Relaxed structures: amorphous Ta0.5Tm0.5O1.71N0.19 on 4H-SiC

The learned potential PET-MAD made the insulator by melting and quenching. DFT then relaxed each cell, the stacks only partly.

A periodic stack with two interfaces, and hydrogen caps where the channel is cut (C120H24N8O64Si120Ta16Tm16), relaxed in r2SCAN:
368
Lattice="9.2284 5.328 0 -9.2284 5.328 0 0 0 44.2646" pbc="T T T"
Si 6.143 5.287 0.037
Si -6.17 5.411 0.034
Si 1.541 8 0.034
Si -4.604 2.661 0.372
C -0.035 1.795 0.599
C 3.048 1.829 0.629
C 4.596 4.44 0.625
C -7.679 4.459 0.61
C -4.616 4.467 0.597
C -1.544 4.47 0.585
C 1.532 4.469 0.577
C 7.696 4.457 0.65
C 0.008 7.122 0.632
C 6.152 7.085 0.649
C -3.103 7.152 0.565
C 3.076 7.103 0.664
Si -0.005 1.783 2.478
Si 3.068 1.792 2.501
Si -7.696 4.448 2.503
Si -4.612 4.449 2.547
Si -1.529 4.447 2.478
Si 1.536 4.439 2.478
Si 4.609 4.426 2.506
Si -3.081 7.118 2.475
Si -0.003 7.106 2.502
Si -1.536 9.768 2.511
Si 3.072 7.094 2.564
Si 6.161 7.094 2.55
C -1.538 0.888 3.142
C 1.538 0.888 3.142
C -6.152 3.552 3.142
C -3.076 3.552 3.142
C 0 3.552 3.142
C 3.076 3.552 3.142
C 6.152 3.552 3.142
C -4.614 6.216 3.142
C -1.538 6.216 3.142
C 1.538 6.216 3.142
C 4.614 6.216 3.142
C 0 8.88 3.142
Si -1.538 0.888 5.036
Si 1.538 0.888 5.036
Si -6.152 3.552 5.036
Si -3.076 3.552 5.036
Si 0 3.552 5.036
Si 3.076 3.552 5.036
Si 6.152 3.552 5.036
Si -4.614 6.216 5.036
Si -1.538 6.216 5.036
Si 1.538 6.216 5.036
Si 4.614 6.216 5.036
Si 0 8.88 5.036
C -3.076 1.776 5.666
C 0 1.776 5.666
C 3.076 1.776 5.666
C -7.69 4.44 5.666
C -4.614 4.44 5.666
C -1.538 4.44 5.666
C 1.538 4.44 5.666
C 4.614 4.44 5.666
C 7.69 4.44 5.666
C -3.076 7.104 5.666
C 0 7.104 5.666
C 3.076 7.104 5.666
Si -3.076 1.776 7.554
Si 0 1.776 7.554
Si 3.076 1.776 7.554
Si -7.69 4.44 7.554
Si -4.614 4.44 7.554
Si -1.538 4.44 7.554
Si 1.538 4.44 7.554
Si 4.614 4.44 7.554
Si 7.69 4.44 7.554
Si -3.076 7.104 7.554
Si 0 7.104 7.554
Si 3.076 7.104 7.554
C 0 0 8.178
C -4.614 2.664 8.178
C -1.538 2.664 8.178
C 1.538 2.664 8.178
C 4.614 2.664 8.178
C -6.152 5.328 8.178
C -3.076 5.328 8.178
C 0 5.328 8.178
C 3.076 5.328 8.178
C 6.152 5.328 8.178
C -1.538 7.992 8.178
C 1.538 7.992 8.178
Si 0 0 10.071
Si -4.614 2.664 10.071
Si -1.538 2.664 10.071
Si 1.538 2.664 10.071
Si 4.614 2.664 10.071
Si -6.152 5.328 10.071
Si -3.076 5.328 10.071
Si 0 5.328 10.071
Si 3.076 5.328 10.071
Si 6.152 5.328 10.071
Si -1.538 7.992 10.071
Si 1.538 7.992 10.071
C -3.076 1.776 10.702
C 0 1.776 10.702
C 3.076 1.776 10.702
C -7.69 4.44 10.702
C -4.614 4.44 10.702
C -1.538 4.44 10.702
C 1.538 4.44 10.702
C 4.614 4.44 10.702
C 7.69 4.44 10.702
C -3.076 7.104 10.702
C 0 7.104 10.702
C 3.076 7.104 10.702
H -3.076 1.776 11.772
H 0 1.776 11.772
H 3.076 1.776 11.772
H -7.69 4.44 11.772
H -4.614 4.44 11.772
H -1.538 4.44 11.772
H 1.538 4.44 11.772
H 4.614 4.44 11.772
H 7.69 4.44 11.772
H -3.076 7.104 11.772
H 0 7.104 11.772
H 3.076 7.104 11.772
H -3.076 1.776 15.632
H 0 1.776 15.632
H 3.076 1.776 15.632
H -7.69 4.44 15.632
H -4.614 4.44 15.632
H -1.538 4.44 15.632
H 1.538 4.44 15.632
H 4.614 4.44 15.632
H 7.69 4.44 15.632
H -3.076 7.104 15.632
H 0 7.104 15.632
H 3.076 7.104 15.632
C -3.076 1.776 16.702
C 0 1.776 16.702
C 3.076 1.776 16.702
C -7.69 4.44 16.702
C -4.614 4.44 16.702
C -1.538 4.44 16.702
C 1.538 4.44 16.702
C 4.614 4.44 16.702
C 7.69 4.44 16.702
C -3.076 7.104 16.702
C 0 7.104 16.702
C 3.076 7.104 16.702
Si 0 0 17.333
Si -4.614 2.664 17.333
Si -1.538 2.664 17.333
Si 1.538 2.664 17.333
Si 4.614 2.664 17.333
Si -6.152 5.328 17.333
Si -3.076 5.328 17.333
Si 0 5.328 17.333
Si 3.076 5.328 17.333
Si 6.152 5.328 17.333
Si -1.538 7.992 17.333
Si 1.538 7.992 17.333
C 0 0 19.227
C -4.614 2.664 19.227
C -1.538 2.664 19.227
C 1.538 2.664 19.227
C 4.614 2.664 19.227
C -6.152 5.328 19.227
C -3.076 5.328 19.227
C 0 5.328 19.227
C 3.076 5.328 19.227
C 6.152 5.328 19.227
C -1.538 7.992 19.227
C 1.538 7.992 19.227
Si -3.076 1.776 19.85
Si 0 1.776 19.85
Si 3.076 1.776 19.85
Si -7.69 4.44 19.85
Si -4.614 4.44 19.85
Si -1.538 4.44 19.85
Si 1.538 4.44 19.85
Si 4.614 4.44 19.85
Si 7.69 4.44 19.85
Si -3.076 7.104 19.85
Si 0 7.104 19.85
Si 3.076 7.104 19.85
C -3.076 1.776 21.738
C 0 1.776 21.738
C 3.076 1.776 21.738
C -7.69 4.44 21.738
C -4.614 4.44 21.738
C -1.538 4.44 21.738
C 1.538 4.44 21.738
C 4.614 4.44 21.738
C 7.69 4.44 21.738
C -3.076 7.104 21.738
C 0 7.104 21.738
C 3.076 7.104 21.738
Si -1.538 0.888 22.369
Si 1.538 0.888 22.369
Si -6.152 3.552 22.369
Si -3.076 3.552 22.369
Si 0 3.552 22.369
Si 3.076 3.552 22.369
Si 6.152 3.552 22.369
Si -4.614 6.216 22.369
Si -1.538 6.216 22.369
Si 1.538 6.216 22.369
Si 4.614 6.216 22.369
Si 0 8.88 22.369
C -1.538 0.888 24.262
C 1.538 0.888 24.262
C -6.152 3.552 24.262
C -3.076 3.552 24.262
C 0 3.552 24.262
C 3.076 3.552 24.262
C 6.152 3.552 24.262
C -4.614 6.216 24.262
C -1.538 6.216 24.262
C 1.538 6.216 24.262
C 4.614 6.216 24.262
C 0 8.88 24.262
Si 0.002 1.776 24.894
Si -4.612 4.434 24.868
Si -1.539 4.434 24.866
Si 1.542 4.439 24.92
Si 4.615 4.435 24.893
Si -6.142 7.103 24.898
Si -3.08 7.108 24.9
Si 0 7.099 24.867
Si 3.078 7.094 24.902
Si 6.153 7.1 24.903
Si -1.537 9.763 24.891
Si 1.537 9.763 24.898
C -4.6 4.418 26.727
C -1.546 4.422 26.742
C -0.004 7.074 26.738
C 0.011 1.775 26.784
C 4.627 4.425 26.77
C -6.116 7.087 26.796
C -3.074 7.104 26.823
C 3.079 7.072 26.799
C 6.159 7.086 26.822
C -1.531 9.747 26.775
C 1.538 9.743 26.802
C 1.549 4.426 26.867
Si -3.09 5.309 27.337
Si 1.573 2.619 27.427
Si -1.532 2.657 27.369
Si -6.12 5.286 27.359
Si -0.03 5.31 27.371
Si 6.168 5.293 27.398
Si 1.523 7.943 27.351
Si -1.515 7.98 27.388
Si 4.608 7.989 27.432
Si -0.013 10.647 27.439
Si 4.631 2.684 27.469
Si 3.124 5.3 27.479
O -0.103 0.09 29.027
O -4.725 2.76 29.027
O -6.008 5.21 28.994
O -3.047 5.219 28.996
O 6.11 5.17 29.039
O -0.277 5.385 29.026
O 1.414 7.811 29.026
O -1.344 7.902 29.028
O 1.68 2.465 29.058
O -1.49 2.816 29.067
O 3.347 5.201 29.109
O 4.609 2.787 29.151
Ta -1.826 4.422 30.2
Tm 2.956 8.73 30.245
Tm 0.079 1.73 30.321
Tm -5.976 6.858 30.306
Ta -0.112 7.117 30.258
Ta 4.819 4.732 30.366
O -7.463 5.233 31.142
O 1.332 6.031 31.128
O 4.858 6.423 31.141
O -0.209 3.79 31.22
O -1.447 6.091 31.254
O 0.199 8.44 31.492
O 6.051 3.913 31.712
O -2.877 4.099 31.735
O 1.905 2.541 31.764
O -0.677 0.898 32.103
N 3.429 4.453 32.108
Ta 1.372 4.515 32.241
O 3.408 8.236 32.294
O -5.293 6.285 32.37
Ta 0.408 10.136 32.438
Ta 3.991 6.415 32.888
Ta -1.957 5.099 33.212
Ta 3.207 2.38 33.379
O -0.006 5.211 33.512
Ta 6.333 4.137 33.621
O -2.237 6.822 33.725
O -0.992 9.413 33.699
Tm -5.666 4.473 33.82
N 5.646 5.91 33.793
O 2.372 5.893 33.873
O -7.799 5.002 33.972
O 4.786 3.085 34.091
O 1.55 3.254 34.086
O -3.556 4.678 34.371
O -1.368 3.577 34.466
O 3.912 7.73 34.737
N -5.847 6.509 35.04
Tm -3.046 2.381 35.144
Ta 0.293 3.956 35.436
Tm -3.408 6.788 35.563
O -2.542 8.917 35.637
Ta 2.342 6.861 35.651
Tm -0.345 9.783 35.792
O 1.369 8.348 35.867
O 0.835 5.606 36.034
O -1.217 1.177 36.098
O 1.873 3.169 36.622
Ta -6.357 6.929 36.802
O -3.425 2.654 37.119
O -0.608 3.546 37.064
O -2.142 5.952 37.054
O 3.16 6.296 37.223
O -7.462 5.492 37.261
O -4.625 7.474 37.361
O -0.827 9.134 37.746
Ta -1.73 1.798 37.92
Tm 6.336 3.684 37.969
O 6.13 5.749 38.089
Tm 2.187 4.575 38.483
Ta -1.393 5.023 38.543
Tm 4.542 7.198 38.938
Tm 0.755 9.941 38.952
N -1.976 3.312 39.198
O 0.382 5.346 39.214
O -0.708 0.875 39.27
O 2.692 2.935 39.743
O -2.316 5.891 39.937
N 3.28 5.639 39.994
O 1.377 8.211 40.006
O 5.755 3.666 40.09
O -7.203 5.717 40.336
O -4.809 3.489 40.366
O 5.675 6.385 40.605
Tm -2.872 3.919 41.139
Ta 4.612 4.898 41.178
Tm 1.374 6.309 41.192
Tm -6.586 3.967 41.34
Tm -1.479 0.872 41.426
Ta 2.692 1.953 41.399
Tm -2.908 7.343 41.449
N 4.386 2.805 42.347
N -1.848 2.636 42.515
N 1.428 2.653 42.483
O -3.169 5.474 42.602
O 0.034 5.452 42.563
O 3.215 5.463 42.605
O -1.441 8.053 42.634
O -0.019 10.591 42.615
O 6.116 5.178 42.67
O -6.067 5.582 42.669
O 1.76 7.882 42.691
Si 4.543 2.707 44.134
Si -0.007 0.011 44.224
Si -1.572 2.695 44.161
Si 1.474 2.688 44.191
Si -3.059 5.379 44.235
Si -0.005 5.362 44.172
Si -1.505 8.03 44.247
Si 3.09 5.332 44.252

A periodic stack with two interfaces, and hydrogen caps where the channel is cut (C120H24N8O64Si120Ta16Tm16), relaxed in r2SCAN:
368
Lattice="9.2284 5.328 0 -9.2284 5.328 0 0 0 43.693" pbc="T T T"
Si 9.218 5.327 0.005
Si -6.146 5.35 0.043
Si -3.07 5.354 0.003
Si -4.605 7.985 0.017
Si -4.635 2.711 0.055
Si -1.457 2.705 0.079
Si 6.163 5.363 0.093
Si -1.566 8.046 0.081
C 0.02 7.141 0.527
C -3.06 1.827 0.617
C 0.046 1.772 0.633
C 3.078 1.8 0.624
C -7.685 4.442 0.578
C 4.63 4.441 0.616
C -1.523 4.477 0.643
C 1.544 4.468 0.587
C 3.091 7.109 0.631
C -4.609 4.468 0.661
C 7.689 4.472 0.696
C -3.073 7.122 0.663
Si -3.075 1.786 2.522
Si 0.016 1.773 2.513
Si 3.073 1.782 2.51
Si -4.612 4.444 2.528
Si -1.535 4.45 2.518
Si 1.537 4.444 2.486
Si 4.615 4.434 2.513
Si 7.69 4.444 2.549
Si -3.079 7.104 2.531
Si 0.011 7.108 2.478
Si 3.073 7.103 2.507
Si 1.538 9.764 2.492
C -1.538 0.888 3.142
C 1.538 0.888 3.142
C -6.152 3.552 3.142
C -3.076 3.552 3.142
C 0 3.552 3.142
C 3.076 3.552 3.142
C 6.152 3.552 3.142
C -4.614 6.216 3.142
C -1.538 6.216 3.142
C 1.538 6.216 3.142
C 4.614 6.216 3.142
C 0 8.88 3.142
Si -1.538 0.888 5.036
Si 1.538 0.888 5.036
Si -6.152 3.552 5.036
Si -3.076 3.552 5.036
Si 0 3.552 5.036
Si 3.076 3.552 5.036
Si 6.152 3.552 5.036
Si -4.614 6.216 5.036
Si -1.538 6.216 5.036
Si 1.538 6.216 5.036
Si 4.614 6.216 5.036
Si 0 8.88 5.036
C -3.076 1.776 5.666
C 0 1.776 5.666
C 3.076 1.776 5.666
C -7.69 4.44 5.666
C -4.614 4.44 5.666
C -1.538 4.44 5.666
C 1.538 4.44 5.666
C 4.614 4.44 5.666
C 7.69 4.44 5.666
C -3.076 7.104 5.666
C 0 7.104 5.666
C 3.076 7.104 5.666
Si -3.076 1.776 7.554
Si 0 1.776 7.554
Si 3.076 1.776 7.554
Si -7.69 4.44 7.554
Si -4.614 4.44 7.554
Si -1.538 4.44 7.554
Si 1.538 4.44 7.554
Si 4.614 4.44 7.554
Si 7.69 4.44 7.554
Si -3.076 7.104 7.554
Si 0 7.104 7.554
Si 3.076 7.104 7.554
C 0 0 8.178
C -4.614 2.664 8.178
C -1.538 2.664 8.178
C 1.538 2.664 8.178
C 4.614 2.664 8.178
C -6.152 5.328 8.178
C -3.076 5.328 8.178
C 0 5.328 8.178
C 3.076 5.328 8.178
C 6.152 5.328 8.178
C -1.538 7.992 8.178
C 1.538 7.992 8.178
Si 0 0 10.071
Si -4.614 2.664 10.071
Si -1.538 2.664 10.071
Si 1.538 2.664 10.071
Si 4.614 2.664 10.071
Si -6.152 5.328 10.071
Si -3.076 5.328 10.071
Si 0 5.328 10.071
Si 3.076 5.328 10.071
Si 6.152 5.328 10.071
Si -1.538 7.992 10.071
Si 1.538 7.992 10.071
C -3.076 1.776 10.702
C 0 1.776 10.702
C 3.076 1.776 10.702
C -7.69 4.44 10.702
C -4.614 4.44 10.702
C -1.538 4.44 10.702
C 1.538 4.44 10.702
C 4.614 4.44 10.702
C 7.69 4.44 10.702
C -3.076 7.104 10.702
C 0 7.104 10.702
C 3.076 7.104 10.702
H -3.076 1.776 11.772
H 0 1.776 11.772
H 3.076 1.776 11.772
H -7.69 4.44 11.772
H -4.614 4.44 11.772
H -1.538 4.44 11.772
H 1.538 4.44 11.772
H 4.614 4.44 11.772
H 7.69 4.44 11.772
H -3.076 7.104 11.772
H 0 7.104 11.772
H 3.076 7.104 11.772
H -3.076 1.776 15.632
H 0 1.776 15.632
H 3.076 1.776 15.632
H -7.69 4.44 15.632
H -4.614 4.44 15.632
H -1.538 4.44 15.632
H 1.538 4.44 15.632
H 4.614 4.44 15.632
H 7.69 4.44 15.632
H -3.076 7.104 15.632
H 0 7.104 15.632
H 3.076 7.104 15.632
C -3.076 1.776 16.702
C 0 1.776 16.702
C 3.076 1.776 16.702
C -7.69 4.44 16.702
C -4.614 4.44 16.702
C -1.538 4.44 16.702
C 1.538 4.44 16.702
C 4.614 4.44 16.702
C 7.69 4.44 16.702
C -3.076 7.104 16.702
C 0 7.104 16.702
C 3.076 7.104 16.702
Si 0 0 17.333
Si -4.614 2.664 17.333
Si -1.538 2.664 17.333
Si 1.538 2.664 17.333
Si 4.614 2.664 17.333
Si -6.152 5.328 17.333
Si -3.076 5.328 17.333
Si 0 5.328 17.333
Si 3.076 5.328 17.333
Si 6.152 5.328 17.333
Si -1.538 7.992 17.333
Si 1.538 7.992 17.333
C 0 0 19.227
C -4.614 2.664 19.227
C -1.538 2.664 19.227
C 1.538 2.664 19.227
C 4.614 2.664 19.227
C -6.152 5.328 19.227
C -3.076 5.328 19.227
C 0 5.328 19.227
C 3.076 5.328 19.227
C 6.152 5.328 19.227
C -1.538 7.992 19.227
C 1.538 7.992 19.227
Si -3.076 1.776 19.85
Si 0 1.776 19.85
Si 3.076 1.776 19.85
Si -7.69 4.44 19.85
Si -4.614 4.44 19.85
Si -1.538 4.44 19.85
Si 1.538 4.44 19.85
Si 4.614 4.44 19.85
Si 7.69 4.44 19.85
Si -3.076 7.104 19.85
Si 0 7.104 19.85
Si 3.076 7.104 19.85
C -3.076 1.776 21.738
C 0 1.776 21.738
C 3.076 1.776 21.738
C -7.69 4.44 21.738
C -4.614 4.44 21.738
C -1.538 4.44 21.738
C 1.538 4.44 21.738
C 4.614 4.44 21.738
C 7.69 4.44 21.738
C -3.076 7.104 21.738
C 0 7.104 21.738
C 3.076 7.104 21.738
Si -1.538 0.888 22.368
Si 1.538 0.888 22.368
Si -6.152 3.552 22.368
Si -3.076 3.552 22.368
Si 0 3.552 22.368
Si 3.076 3.552 22.368
Si 6.152 3.552 22.368
Si -4.614 6.216 22.368
Si -1.538 6.216 22.368
Si 1.538 6.216 22.368
Si 4.614 6.216 22.368
Si 0 8.88 22.368
C -1.538 0.888 24.262
C 1.538 0.888 24.262
C -6.152 3.552 24.262
C -3.076 3.552 24.262
C 0 3.552 24.262
C 3.076 3.552 24.262
C 6.152 3.552 24.262
C -4.614 6.216 24.262
C -1.538 6.216 24.262
C 1.538 6.216 24.262
C 4.614 6.216 24.262
C 0 8.88 24.262
Si 0.001 1.772 24.888
Si -4.614 4.436 24.883
Si -1.536 4.438 24.905
Si 1.538 4.434 24.902
Si 4.613 4.431 24.867
Si -6.159 7.094 24.886
Si -3.071 7.096 24.892
Si -0.003 7.104 24.917
Si 3.065 7.104 24.883
Si 6.149 7.098 24.861
Si -1.532 9.765 24.888
Si 1.529 9.76 24.897
C 4.612 4.397 26.733
C 6.132 7.071 26.73
C -0.006 1.759 26.785
C -4.618 4.409 26.774
C -1.54 4.42 26.815
C 1.542 4.415 26.796
C -6.176 7.051 26.779
C -3.08 7.069 26.787
C -0.024 7.098 26.826
C 3.045 7.098 26.763
C 1.506 9.738 26.793
C -1.535 9.759 26.781
Si 6.133 5.287 27.314
Si -4.636 7.942 27.349
Si 4.595 7.946 27.329
Si -1.565 2.627 27.374
Si 1.535 2.633 27.393
Si -6.175 5.255 27.393
Si -3.085 5.291 27.4
Si 3.103 5.319 27.378
Si 9.219 5.324 27.428
Si -1.574 7.989 27.443
Si 0.005 5.322 27.472
Si 1.516 7.966 27.455
O -6.186 5.108 29.025
O 6.074 5.282 28.98
O 3.219 5.374 28.977
O -4.679 7.86 28.967
O 4.63 7.855 28.987
O 0.005 0.056 29.124
N -1.647 2.407 29.085
O 1.524 2.556 29.088
O -3.128 5.206 29.067
O 0.11 5.343 29.071
O 1.519 8.053 29.131
O -1.672 8.163 29.075
Ta 6.101 6.936 30.128
Tm 1.749 4.597 30.189
Ta -0.19 1.837 30.39
Tm 5.712 3.606 30.429
Tm -5.997 6.809 30.4
Tm -0.089 8.889 30.368
Tm 3.18 8.711 30.507
Ta -3.331 5.028 30.919
O 3.498 3.426 31.211
O 0.12 3.468 31.209
O -3.635 6.929 31.337
N -1.659 1.242 31.422
N -3.679 3.067 31.363
O -5.208 5.087 31.379
O 1.305 1.075 31.532
O 5.012 5.566 31.491
O -1.708 8.644 31.767
O -1.801 5.409 31.924
O 1.468 9.192 31.931
O 2.045 5.237 32.257
Ta 3.821 4.558 32.793
Ta -2.838 2.114 33.04
Tm 0.001 4.667 32.977
Ta -2.217 7.244 32.958
O -0.31 6.778 33.187
O 5.268 3.198 33.319
Ta -7.954 5.397 33.285
O 6.656 5.828 33.8
N -1.724 3.325 33.977
O -6.338 5.64 34.042
O -3.358 5.715 34.008
O 3.902 5.911 34.12
O 0.444 1.653 34.23
O -4.29 2.871 34.151
O 2.946 3.406 34.243
O 0.171 9.684 34.441
Tm -4.901 7.07 34.796
O -1.93 7.888 34.773
O 0.645 4.482 34.989
Tm 0.445 7.634 34.958
Ta -3.362 4.194 35.263
Tm 7.165 4.638 35.412
O 2.492 7.894 35.45
Ta -0.533 2.631 35.572
Ta 3.964 6.829 35.784
Ta 2.223 3.875 36.002
O -1.754 4.183 36.322
O -1.508 1.352 36.424
O 5.293 5.326 36.379
O -4.236 5.452 36.504
O 3.366 2.402 36.617
O -4.077 2.796 36.623
O 0.815 2.961 36.949
N 2.606 5.563 36.852
O 0.235 7.321 37.084
O -1.334 9.581 37.441
O -7.76 4.922 37.932
Tm -5.911 6.004 38.008
Tm 6.226 5.834 38.247
Ta 0.251 8.889 38.204
Tm -2.473 4.761 38.288
Ta 1.334 5.971 38.406
O -0.499 5.547 38.995
N 1.768 7.613 39.175
O 1.91 4.551 39.521
O -3.229 6.297 39.505
O -1.881 3.349 39.596
N 4.551 6.894 39.637
O -5.285 4.457 39.719
O -5.705 7.259 39.679
O 5.921 4.253 39.784
O 7.758 6.09 39.829
O -0.666 8.563 39.861
Ta 3.3 8.043 40.438
Tm 3.822 4.026 40.529
Tm 0.138 3.596 40.666
Tm -1.464 6.552 40.791
Ta 7.555 4.566 40.899
Tm -2.917 2.155 40.991
Ta -4.671 6.084 40.957
O 1.88 7.992 41.946
O 1.563 2.781 41.994
O -0.104 5.322 41.97
O 3.232 5.327 42.047
N -3.13 5.515 41.988
O -4.656 7.862 42.031
O -4.663 2.794 42.088
O -6.035 5.381 42.096
O 6.253 5.454 42.124
O -1.745 8.205 42.131
O -0.238 10.515 42.077
O -1.287 2.772 42.156
Si 1.56 2.692 43.619
Si 0.004 5.344 43.642
Si 3.101 5.345 43.648
Si 1.614 8.003 43.565
